Relaxed structures: Fm-3m Au(110) on F-43m AlAs(110)

2 cells of Au(110) on 1 of AlAs(110), with [001] along [1-10]; the film is strained by −2.5% and −2.5% in the plane and +4.2% along its normal. The learned potential PET-MAD placed the film on the substrate, for up to three pairs of terminations. DFT then relaxed up to 6 Å on each side of the interface, with the rest of the substrate held and the rest of the film rigid, and the same atoms of each slab alone.

The interface (Al9As9Au16), relaxed in r2SCAN+rVV10:
34
Lattice="4.0073 0 0 0 5.6672 0 0 0 43.2" pbc="T T F"
As 2 4.08 7.145
Al 4.004 5.238 7.824
Al 2.004 2.849 9.267
As 4.007 1.425 9.38
As 2.005 4.222 11.344
Al 0.002 5.653 11.383
As 0 1.417 13.366
Al 2.004 2.834 13.366
Al 0 0 15.37
As 2.004 4.25 15.37
As 0 1.417 17.373
Al 2.004 2.834 17.373
Al 0.004 0.005 19.387
As 2.009 4.259 19.366
Al 2.033 2.823 21.348
As 0.028 1.43 21.398
As 1.948 4.247 23.329
Al 3.957 5.651 23.375
Au 2.918 0.611 25.532
Au 2.857 3.358 25.478
Au 0.825 2.005 26.983
Au 0.846 4.84 26.981
Au 2.803 0.587 28.535
Au 2.818 3.421 28.477
Au 0.807 2.013 30.023
Au 0.799 4.834 30.024
Au 2.802 0.591 31.531
Au 2.802 3.424 31.531
Au 0.798 2.01 33.034
Au 0.798 4.843 33.034
Au 2.803 0.591 34.634
Au 2.803 3.424 34.634
Au 0.802 2.007 36.015
Au 0.802 4.841 36.015

The strained slab of Fm-3m Au(110) alone (Au16), relaxed in r2SCAN+rVV10:
16
Lattice="4.0073 0 0 0 5.6672 0 0 0 24" pbc="T T F"
Au 2.831 0.594 6.789
Au 2.831 3.428 6.789
Au 0.828 2.011 8.166
Au 0.828 4.845 8.166
Au 2.831 0.594 9.753
Au 2.831 3.428 9.753
Au 0.827 2.011 11.234
Au 0.827 4.844 11.234
Au 2.83 0.594 12.769
Au 2.83 3.428 12.769
Au 0.826 2.013 14.272
Au 0.826 4.847 14.272
Au 2.831 0.594 15.872
Au 2.831 3.427 15.872
Au 0.83 2.01 17.253
Au 0.83 4.844 17.253
